Relaxed structures from a DFT study of a vacancy of S in free-standing monolayer WS2 (2H) under 4% biaxial tension

They can include metastable forms and reference structures, such as a clean host or a free molecule. Learned potentials proposed many of the starting structures, and made any amorphous part.

A slab (S71W36, charge -2), relaxed in r2SCAN+rVV10:
107
Lattice="19.7807 0 0 -9.8903 17.1306 0 0 0 19" pbc="T T F"
S 0.001 1.904 7.934
S 3.298 1.913 7.961
S 6.59 1.908 8.014
S 9.891 1.906 8.022
S 13.192 1.906 8.014
S 16.489 1.916 7.964
S -1.652 4.742 7.971
S 1.656 4.754 7.962
S 4.947 4.759 8.015
S 8.244 4.76 8.026
S 11.541 4.759 8.027
S 14.837 4.755 8.019
S -3.298 7.601 8.019
S -0.001 7.608 8.003
S 3.299 7.607 8.015
S 6.596 7.614 8.026
S 9.892 7.614 8.03
S 13.187 7.611 8.03
S -4.95 10.466 8.026
S -1.652 10.465 8.019
S 1.648 10.466 8.016
S 4.948 10.467 8.022
S 8.243 10.47 8.028
S 11.537 10.47 8.029
S -6.605 13.329 8.019
S -3.302 13.322 8.018
S -0.002 13.322 8.015
S 3.298 13.322 8.015
S 6.599 13.326 8.014
S 9.889 13.327 8.018
S -8.259 16.184 7.971
S -4.951 16.18 8.002
S -1.65 16.179 8.016
S 1.647 16.18 8.015
S 4.946 16.179 7.998
S 8.256 16.177 7.965
W 1.625 2.84 9.437
W -0.015 0.044 9.456
W 3.266 0.02 9.494
W 6.584 0.001 9.526
W 9.89 0 9.535
W 13.195 0.001 9.525
W 16.512 0.016 9.491
W -1.619 2.819 9.455
W 4.922 2.85 9.521
W 14.857 2.847 9.524
W 8.238 2.855 9.539
W 11.545 2.853 9.54
W -3.282 5.683 9.528
W 0.003 5.674 9.495
W 3.281 5.691 9.521
W 6.59 5.707 9.538
W 9.892 5.71 9.546
W 13.195 5.704 9.543
W -4.942 8.558 9.543
W -1.644 8.553 9.529
W 1.644 8.555 9.527
W 4.943 8.561 9.539
W 8.243 8.567 9.547
W 11.54 8.566 9.548
W -6.598 11.427 9.543
W -3.299 11.419 9.538
W -0.001 11.417 9.533
W 3.297 11.419 9.535
W 6.595 11.426 9.54
W 9.889 11.43 9.543
W -8.257 14.301 9.528
W -4.954 14.285 9.529
W -1.651 14.276 9.533
W 1.649 14.275 9.531
W 4.951 14.282 9.525
W 8.247 14.297 9.525
S 3.215 1.905 11.005
S 6.573 1.902 11.046
S 13.208 1.898 11.048
S 16.564 1.893 11.013
S -1.604 4.68 11.011
S 1.61 4.685 11.005
S 4.926 4.746 11.043
S -3.283 7.592 11.05
S 0.001 7.576 11.031
S 3.285 7.595 11.046
S -1.647 10.459 11.049
S 1.646 10.46 11.048
S -6.605 13.347 11.05
S -3.304 13.33 11.049
S -0.001 13.323 11.05
S 3.302 13.329 11.047
S 6.6 13.344 11.048
S -4.977 16.198 11.03
S -1.657 16.181 11.048
S 1.656 16.18 11.047
S 4.973 16.194 11.028
S -8.287 16.256 11.011
S 8.273 16.253 11.014
S 9.89 1.9 11.055
S 14.855 4.741 11.05
S 8.237 4.755 11.059
S 11.545 4.753 11.061
S 6.588 7.61 11.059
S 9.891 7.614 11.066
S 13.193 7.608 11.062
S -4.945 10.469 11.058
S 4.942 10.469 11.055
S 8.241 10.477 11.061
S 11.537 10.477 11.062
S 9.886 13.349 11.051

A slab (S71W36, charge -1, net moment 1 μB), relaxed in HSE06:
107
Lattice="19.7116 0 0 -9.8558 17.0708 0 0 0 19" pbc="T T F"
S 0 1.913 7.944
S 3.318 1.89 7.945
S 16.397 1.891 7.947
S 6.581 1.893 8.002
S 9.857 1.894 8.012
S 13.134 1.894 8.003
S -1.643 4.746 7.969
S 1.644 4.747 7.967
S 4.933 4.742 8.004
S 8.216 4.742 8.015
S 11.498 4.742 8.016
S 14.781 4.742 8.006
S -3.286 7.584 8.012
S 0 7.581 8.009
S 3.287 7.585 8.011
S 6.573 7.59 8.02
S 9.857 7.591 8.023
S 13.141 7.59 8.021
S -4.93 10.433 8.022
S -1.643 10.428 8.018
S 1.644 10.428 8.017
S 4.933 10.433 8.021
S 8.216 10.438 8.024
S 11.498 10.438 8.025
S -6.579 13.283 8.016
S -3.285 13.272 8.014
S 0.001 13.271 8.014
S 3.287 13.272 8.013
S 6.581 13.283 8.015
S 9.857 13.286 8.019
S -8.236 16.133 7.979
S -4.922 16.115 7.996
S -1.639 16.116 8.008
S 1.641 16.117 8.008
S 4.925 16.115 7.996
S 8.238 16.134 7.979
W 1.672 2.799 9.424
W 18.043 2.799 9.427
W 3.274 0.011 9.49
W 13.143 -0.002 9.519
W 16.44 0.012 9.491
W 0.002 0.073 9.476
W 4.926 2.835 9.508
W 8.214 2.841 9.528
W 11.5 2.841 9.528
W 14.788 2.835 9.51
W 0.001 5.664 9.505
W 3.28 5.675 9.511
W 6.57 5.687 9.529
W 9.857 5.689 9.535
W 13.143 5.687 9.53
W 16.433 5.674 9.513
W -4.924 8.532 9.536
W -1.64 8.526 9.529
W 1.642 8.526 9.529
W 4.926 8.532 9.535
W 8.214 8.539 9.539
W 11.5 8.539 9.54
W -6.572 11.389 9.538
W -3.284 11.378 9.535
W 0.001 11.375 9.533
W 3.286 11.379 9.534
W 6.574 11.389 9.537
W 9.857 11.392 9.54
W -8.221 14.25 9.525
W -4.93 14.228 9.525
W -1.642 14.223 9.529
W 1.644 14.223 9.528
W 4.933 14.229 9.524
W 8.224 14.25 9.525
W -3.285 17.069 9.519
W 0.001 17.066 9.527
S 3.24 1.883 11.008
S 6.561 1.892 11.037
S 9.857 1.891 11.044
S 13.153 1.891 11.038
S 16.474 1.882 11.01
S -1.619 4.657 10.995
S 1.622 4.657 10.993
S 4.917 4.728 11.032
S 8.21 4.737 11.047
S 11.503 4.736 11.048
S 14.797 4.728 11.034
S -3.276 7.566 11.044
S 0.001 7.557 11.035
S 3.278 7.566 11.042
S -1.641 10.423 11.049
S 1.643 10.423 11.048
S -6.577 13.3 11.047
S -3.288 13.28 11.046
S 0.001 13.275 11.046
S 3.29 13.28 11.045
S 6.58 13.3 11.046
S 9.857 13.303 11.049
S -4.945 16.134 11.025
S -1.646 16.121 11.041
S 1.648 16.121 11.041
S 4.947 16.134 11.025
S -8.242 16.204 11.015
S 8.245 16.205 11.014
S 6.568 7.582 11.05
S 9.857 7.587 11.054
S 13.146 7.582 11.052
S -4.927 10.432 11.052
S 4.929 10.433 11.051
S 8.214 10.44 11.055
S 11.499 10.44 11.056

A slab (S71W36, charge -2), relaxed in HSE06:
107
Lattice="19.7116 0 0 -9.8558 17.0708 0 0 0 19" pbc="T T F"
S -0.024 1.901 7.925
S 16.382 1.897 7.944
S -1.669 4.804 7.936
S 3.297 1.891 7.972
S 6.569 1.897 8.023
S 9.85 1.897 8.027
S 13.125 1.898 8.008
S 1.622 4.671 8.023
S 4.909 4.729 8.038
S 8.196 4.742 8.039
S 11.479 4.746 8.028
S 14.759 4.756 8
S -3.297 7.607 8.01
S 0 7.591 8.008
S 3.275 7.56 8.039
S 6.557 7.583 8.049
S 9.84 7.594 8.042
S 13.126 7.6 8.027
S -4.932 10.439 8.027
S -1.636 10.435 8.021
S 1.65 10.427 8.035
S 4.93 10.428 8.047
S 8.208 10.441 8.048
S 11.49 10.444 8.039
S -6.572 13.278 8.022
S -3.272 13.269 8.017
S 0.013 13.273 8.025
S 3.298 13.277 8.034
S 6.585 13.293 8.038
S 9.856 13.292 8.036
S -8.206 16.111 7.975
S -4.894 16.103 7.99
S -1.627 16.117 8.017
S 1.649 16.119 8.023
S 4.938 16.126 8.012
S 8.259 16.157 8.01
W -1.671 2.893 9.359
W 13.149 0.005 9.53
W 16.445 0.039 9.503
W 0.131 0.09 9.488
W 1.625 2.649 9.49
W 4.911 2.822 9.537
W 8.207 2.839 9.547
W 11.495 2.844 9.539
W 14.78 2.847 9.5
W 3.255 5.647 9.541
W -0.049 5.676 9.5
W 13.129 5.697 9.532
W 16.42 5.696 9.503
W -4.933 8.542 9.539
W -1.64 8.536 9.53
W 1.633 8.521 9.544
W -6.57 11.391 9.547
W -3.28 11.38 9.539
W 0.004 11.378 9.543
W -8.205 14.245 9.537
W -4.917 14.222 9.527
W -1.632 14.222 9.536
W 1.651 14.226 9.543
W 4.94 14.242 9.545
W 8.233 14.262 9.54
W -6.545 17.059 9.489
W -3.276 17.062 9.528
W 0.007 17.068 9.539
W 6.552 5.678 9.558
W 9.842 5.691 9.552
W 4.912 8.524 9.561
W 8.203 8.54 9.562
W 11.49 8.544 9.552
W 3.288 11.381 9.554
W 6.571 11.395 9.561
W 9.855 11.399 9.557
S 13.159 1.901 11.044
S 16.509 1.941 10.981
S 1.564 4.599 10.994
S -1.644 4.676 10.995
S 14.788 4.737 11.025
S -3.282 7.578 11.042
S -0.013 7.555 11.04
S -4.922 16.118 11.033
S -8.18 16.195 11.048
S 4.961 16.154 11.039
S 8.297 16.24 11.006
S 3.24 1.825 11.056
S 6.558 1.88 11.054
S 9.857 1.891 11.058
S 4.893 4.715 11.063
S 8.2 4.732 11.069
S 11.497 4.741 11.057
S 3.257 7.55 11.064
S 6.555 7.579 11.075
S 9.849 7.589 11.071
S 13.14 7.588 11.057
S -4.924 10.436 11.058
S -1.64 10.425 11.055
S 1.64 10.422 11.061
S 4.924 10.432 11.074
S 8.211 10.445 11.075
S 11.5 10.445 11.068
S -6.564 13.296 11.054
S -3.279 13.278 11.05
S 0.006 13.277 11.058
S 3.296 13.287 11.063
S 6.586 13.314 11.066
S 9.861 13.313 11.063
S -1.637 16.118 11.051
S 1.656 16.127 11.054

A slab (S71W36, charge -2, net moment 2 μB), relaxed in HSE06:
107
Lattice="19.7116 0 0 -9.8558 17.0708 0 0 0 19" pbc="T T F"
S -0.002 1.897 7.943
S 3.307 1.884 7.963
S 6.574 1.894 8.015
S 9.856 1.895 8.025
S 13.137 1.894 8.015
S 16.403 1.884 7.963
S 4.927 4.741 8.014
S 8.213 4.74 8.025
S 11.498 4.74 8.025
S 14.784 4.741 8.013
S -1.644 4.77 7.962
S 1.642 4.766 7.964
S -3.286 7.592 8.015
S 0 7.602 8.006
S 3.285 7.591 8.015
S 6.569 7.587 8.025
S 9.855 7.587 8.028
S 13.142 7.588 8.025
S -4.927 10.433 8.024
S -1.642 10.438 8.02
S 1.642 10.438 8.02
S 4.927 10.433 8.025
S 8.212 10.433 8.025
S 11.499 10.433 8.025
S -6.567 13.275 8.015
S -3.28 13.275 8.02
S 0 13.277 8.022
S 3.281 13.275 8.021
S 6.566 13.275 8.015
S 9.855 13.278 8.014
S -8.19 16.109 7.963
S -4.914 16.114 8.005
S -1.638 16.119 8.02
S 1.638 16.119 8.02
S 4.915 16.115 8.007
S 8.191 16.11 7.964
W 1.646 2.843 9.424
W 18.063 2.852 9.422
W -9.852 17.066 9.423
W 3.283 0.002 9.499
W 16.43 0.003 9.501
W 4.916 2.836 9.517
W 8.21 2.842 9.538
W 11.501 2.842 9.538
W 14.795 2.836 9.516
W -3.272 5.685 9.516
W -0.002 5.686 9.5
W 3.271 5.684 9.517
W 6.565 5.687 9.535
W 9.855 5.689 9.542
W 13.146 5.687 9.535
W -4.924 8.535 9.538
W -1.64 8.538 9.529
W 1.64 8.538 9.53
W 4.923 8.534 9.539
W 8.212 8.536 9.542
W 11.499 8.536 9.541
W -6.569 11.385 9.538
W -3.283 11.382 9.538
W 0 11.382 9.538
W 3.283 11.382 9.539
W 6.569 11.385 9.539
W 9.855 11.387 9.535
W -8.212 14.24 9.517
W -4.924 14.226 9.529
W -1.641 14.224 9.537
W 1.641 14.225 9.538
W 4.924 14.227 9.53
W 8.211 14.24 9.517
W -3.284 17.067 9.529
W 0 17.068 9.539
W 3.284 17.067 9.53
S 3.214 1.895 11.003
S 6.553 1.893 11.045
S 13.158 1.893 11.045
S 16.497 1.897 11.002
S -1.608 4.683 11.003
S 1.605 4.678 11.001
S 4.907 4.73 11.036
S 14.803 4.73 11.035
S -3.274 7.574 11.045
S 0 7.571 11.033
S 3.273 7.573 11.045
S -6.576 13.294 11.045
S 6.576 13.294 11.046
S 9.856 13.301 11.036
S -4.941 16.13 11.033
S 4.942 16.13 11.034
S -8.246 16.184 11.002
S 8.25 16.185 11.002
S 9.856 1.894 11.054
S 8.207 4.739 11.054
S 11.504 4.739 11.053
S 6.564 7.583 11.054
S 9.855 7.587 11.057
S 13.146 7.583 11.053
S -4.926 10.433 11.054
S -1.641 10.429 11.052
S 1.641 10.429 11.052
S 4.926 10.433 11.054
S 8.213 10.439 11.054
S 11.498 10.439 11.053
S -3.287 13.28 11.052
S 0 13.277 11.055
S 3.287 13.28 11.052
S -1.646 16.122 11.052
S 1.646 16.122 11.052

A slab (S71W36), relaxed in rev-vdW-DF2:
107
Lattice="19.801 0 0 -9.9005 17.1482 0 0 0 19" pbc="T T F"
S 0.001 1.906 7.923
S 3.282 1.929 7.962
S 6.594 1.912 8
S 9.901 1.91 8.005
S 13.209 1.912 7.999
S 16.521 1.929 7.961
S -1.66 4.736 7.961
S 1.661 4.735 7.962
S 4.95 4.763 8.001
S 8.25 4.764 8.009
S 11.552 4.765 8.009
S 14.852 4.763 8
S -3.302 7.612 7.999
S 0 7.611 7.988
S 3.302 7.612 7.999
S 6.601 7.62 8.009
S 9.901 7.622 8.012
S 13.2 7.62 8.009
S -4.954 10.478 8.005
S -1.652 10.475 7.998
S 1.652 10.475 7.998
S 4.954 10.478 8.005
S 8.252 10.48 8.009
S 11.55 10.48 8.009
S -6.609 13.341 7.999
S -3.304 13.338 7.998
S 0 13.338 7.998
S 3.305 13.338 7.997
S 6.61 13.341 7.999
S 9.901 13.339 8
S -8.279 16.201 7.962
S -4.958 16.201 7.988
S -1.652 16.199 7.998
S 1.654 16.2 7.998
S 4.96 16.201 7.987
S 8.281 16.201 7.961
W 3.266 0.021 9.496
W 6.591 0.005 9.527
W 9.901 0.001 9.532
W 13.212 0.005 9.526
W 16.537 0.021 9.495
W 0.001 0.062 9.473
W -1.596 2.828 9.472
W 1.597 2.827 9.473
W 4.93 2.859 9.527
W 8.245 2.857 9.539
W 11.558 2.857 9.538
W 14.873 2.858 9.526
W -3.29 5.698 9.526
W 0 5.675 9.495
W 3.29 5.698 9.527
W 6.596 5.713 9.541
W 9.901 5.715 9.544
W 13.206 5.713 9.54
W -4.946 8.57 9.538
W -1.649 8.562 9.526
W 1.649 8.562 9.526
W 4.946 8.569 9.538
W 8.25 8.575 9.544
W 11.551 8.575 9.544
W -6.602 11.438 9.538
W -3.301 11.431 9.532
W 0 11.429 9.529
W 3.302 11.432 9.532
W 6.603 11.438 9.538
W 9.901 11.438 9.54
W -8.26 14.309 9.526
W -4.96 14.297 9.526
W -1.653 14.292 9.529
W 1.654 14.292 9.529
W 4.961 14.298 9.526
W 8.262 14.309 9.526
S 3.222 1.903 11.031
S 16.581 1.902 11.03
S -1.608 4.697 11.03
S 1.608 4.696 11.03
S 0 7.585 11.044
S -4.981 16.214 11.045
S 4.983 16.214 11.044
S -8.286 16.265 11.03
S 8.288 16.266 11.03
S 6.581 1.904 11.064
S 9.902 1.903 11.069
S 13.222 1.904 11.063
S 4.936 4.755 11.067
S 8.246 4.76 11.074
S 11.556 4.76 11.074
S 14.866 4.755 11.066
S -3.289 7.605 11.063
S 3.289 7.605 11.063
S 6.595 7.62 11.074
S 9.901 7.622 11.077
S 13.206 7.62 11.074
S -4.948 10.481 11.068
S -1.648 10.471 11.06
S 1.648 10.471 11.06
S 4.949 10.481 11.068
S 8.25 10.486 11.074
S 11.552 10.486 11.074
S -3.306 13.343 11.06
S 0.001 13.338 11.06
S 3.307 13.344 11.06
S -6.608 13.356 11.063
S 6.609 13.356 11.062
S 9.901 13.355 11.066
S -1.657 16.198 11.061
S 1.66 16.198 11.06

A slab (S71W36, charge -1, net moment 1 μB), relaxed in rev-vdW-DF2:
107
Lattice="19.801 0 0 -9.9005 17.1482 0 0 0 19" pbc="T T F"
S -0.001 1.917 7.922
S 3.316 1.911 7.942
S 16.483 1.91 7.942
S 6.605 1.905 7.994
S 9.9 1.905 8.003
S 13.195 1.905 7.994
S -1.654 4.756 7.958
S 1.653 4.753 7.961
S 4.953 4.763 7.999
S 8.252 4.765 8.009
S 11.548 4.765 8.008
S 14.847 4.763 7.998
S -3.302 7.615 8.003
S 0 7.613 7.995
S 3.302 7.613 8.004
S 6.602 7.624 8.013
S 9.9 7.627 8.015
S 13.198 7.625 8.012
S -4.954 10.48 8.011
S -1.651 10.475 8.004
S 1.652 10.475 8.005
S 4.955 10.48 8.012
S 8.253 10.488 8.016
S 11.548 10.488 8.016
S -6.611 13.345 8.005
S -3.302 13.334 8.001
S 0 13.332 8.001
S 3.303 13.334 8.002
S 6.611 13.346 8.006
S 9.9 13.349 8.009
S -8.278 16.209 7.969
S -4.947 16.192 7.983
S -1.648 16.192 7.997
S 1.649 16.192 7.997
S 4.949 16.193 7.985
S 8.279 16.21 7.971
W 1.652 2.806 9.441
W 18.147 2.812 9.438
W 3.284 0.017 9.492
W 6.598 0 9.523
W 13.203 0 9.524
W 16.518 0.018 9.494
W 0.003 0.084 9.487
W 4.942 2.848 9.517
W 14.859 2.849 9.517
W 8.248 2.855 9.536
W 11.552 2.855 9.535
W 0 5.682 9.503
W 3.29 5.694 9.522
W 6.598 5.712 9.538
W 9.9 5.717 9.543
W 13.203 5.713 9.537
W 16.511 5.695 9.521
W -4.948 8.571 9.541
W -1.646 8.564 9.531
W 1.646 8.563 9.531
W 4.947 8.57 9.542
W 8.25 8.579 9.547
W 11.551 8.58 9.547
W -6.602 11.443 9.543
W -3.3 11.431 9.537
W 0 11.428 9.535
W 3.3 11.431 9.538
W 6.602 11.443 9.544
W 9.901 11.448 9.547
W -8.26 14.317 9.532
W -4.954 14.297 9.528
W -1.65 14.289 9.531
W 1.651 14.289 9.531
W 4.955 14.298 9.529
W 8.261 14.317 9.532
W 0 17.145 9.531
S 3.24 1.892 11.029
S 16.561 1.895 11.028
S -1.621 4.677 11.016
S 1.619 4.674 11.016
S -4.971 16.211 11.043
S 4.972 16.212 11.044
S -8.279 16.282 11.037
S 8.282 16.282 11.037
S 6.587 1.9 11.059
S 9.9 1.9 11.066
S 13.214 1.901 11.059
S 4.936 4.747 11.057
S 14.864 4.748 11.056
S 8.246 4.758 11.071
S 11.554 4.759 11.071
S -3.289 7.601 11.063
S 0 7.586 11.051
S 3.289 7.6 11.064
S 6.596 7.617 11.074
S 9.9 7.623 11.078
S 13.205 7.618 11.073
S -4.949 10.481 11.072
S -1.648 10.471 11.066
S 1.648 10.471 11.066
S 4.949 10.481 11.072
S 8.25 10.491 11.078
S 11.551 10.491 11.078
S -3.304 13.342 11.063
S 0 13.336 11.064
S 3.304 13.343 11.064
S -6.607 13.363 11.067
S 6.607 13.363 11.068
S 9.901 13.367 11.072
S -1.655 16.195 11.06
S 1.656 16.195 11.061

A slab (S71W36, charge -2, net moment 2 μB), relaxed in rev-vdW-DF2:
107
Lattice="19.801 0 0 -9.9005 17.1482 0 0 0 19" pbc="T T F"
S -0.001 1.906 7.924
S 3.3 1.912 7.954
S 6.596 1.909 8.003
S 9.9 1.908 8.011
S 13.205 1.909 8.003
S 16.5 1.911 7.953
S -1.656 4.763 7.953
S 1.655 4.759 7.955
S 4.947 4.762 8.006
S 8.249 4.763 8.015
S 11.551 4.764 8.015
S 14.853 4.763 8.005
S -3.301 7.617 8.003
S 0 7.622 7.989
S 3.3 7.615 8.003
S 6.6 7.62 8.015
S 9.9 7.621 8.018
S 13.201 7.621 8.015
S -4.952 10.478 8.01
S -1.651 10.48 8.002
S 1.651 10.479 8.003
S 4.952 10.478 8.011
S 8.251 10.48 8.015
S 11.55 10.481 8.015
S -6.605 13.34 8.003
S -3.3 13.337 8.002
S 0 13.337 8.001
S 3.301 13.337 8.003
S 6.605 13.34 8.003
S 9.9 13.34 8.006
S -8.255 16.192 7.954
S -4.949 16.195 7.988
S -1.649 16.196 8.002
S 1.65 16.196 8.003
S 4.95 16.195 7.989
S 8.256 16.193 7.954
W 0.003 0.03 9.446
W -1.626 2.846 9.445
W 1.624 2.84 9.447
W 3.277 0.014 9.494
W 6.593 -0.001 9.526
W 9.901 -0.001 9.535
W 13.208 -0.001 9.526
W 16.524 0.014 9.495
W 4.927 2.851 9.524
W 8.245 2.856 9.54
W 11.556 2.856 9.54
W 14.874 2.852 9.523
W -3.283 5.7 9.523
W -0.001 5.689 9.495
W 3.282 5.699 9.524
W 6.592 5.711 9.54
W 9.9 5.715 9.546
W 13.208 5.712 9.54
W -4.946 8.571 9.54
W -1.646 8.569 9.526
W 1.645 8.568 9.526
W 4.946 8.57 9.54
W 8.249 8.575 9.546
W 11.551 8.575 9.546
W -6.601 11.438 9.54
W -3.299 11.433 9.535
W 0 11.432 9.531
W 3.299 11.433 9.535
W 6.601 11.438 9.54
W 9.9 11.441 9.54
W -8.256 14.314 9.524
W -4.953 14.297 9.526
W -1.65 14.29 9.531
W 1.651 14.29 9.531
W 4.953 14.297 9.526
W 8.256 14.314 9.524
S 3.219 1.901 11.023
S 16.582 1.903 11.022
S -1.608 4.696 11.023
S 1.606 4.693 11.022
S 0 7.591 11.042
S -4.976 16.21 11.042
S 4.976 16.211 11.042
S -8.287 16.268 11.022
S 8.29 16.268 11.021
S 6.58 1.901 11.06
S 9.901 1.902 11.067
S 13.221 1.901 11.06
S 4.928 4.751 11.058
S 8.243 4.76 11.072
S 11.557 4.76 11.071
S 14.872 4.751 11.057
S -3.287 7.606 11.06
S 3.286 7.605 11.06
S 6.593 7.617 11.072
S 9.9 7.621 11.076
S 13.207 7.617 11.071
S -4.947 10.481 11.067
S -1.647 10.474 11.06
S 1.647 10.474 11.06
S 4.947 10.481 11.067
S 8.251 10.487 11.072
S 11.55 10.488 11.071
S -3.304 13.343 11.06
S 0 13.337 11.061
S 3.304 13.343 11.06
S -6.607 13.357 11.06
S 6.607 13.358 11.06
S 9.901 13.363 11.058
S -1.656 16.196 11.06
S 1.657 16.196 11.06
